Relaxed crystal structures

PdPtBi2 (P-3m1), relaxed in r2SCAN:
{"group": "P-3m1", "cell": {"a": 4.328, "c": 5.63}, "sites": [["Pd", "1a", 0, 0, 0], ["Pt", "1b", 0, 0, 0.5], ["Bi", "2d", "1/3", "2/3", 0.2557]]}

PdAlO2 (R-3m), relaxed in PBE:
{"group": "R-3m", "cell": {"a": 2.865, "c": 18.042}, "sites": [["Pd", "3a", 0, 0, 0], ["Al", "3b", 0, 0, 0.5], ["O", "6c", 0, 0, 0.1131]]}
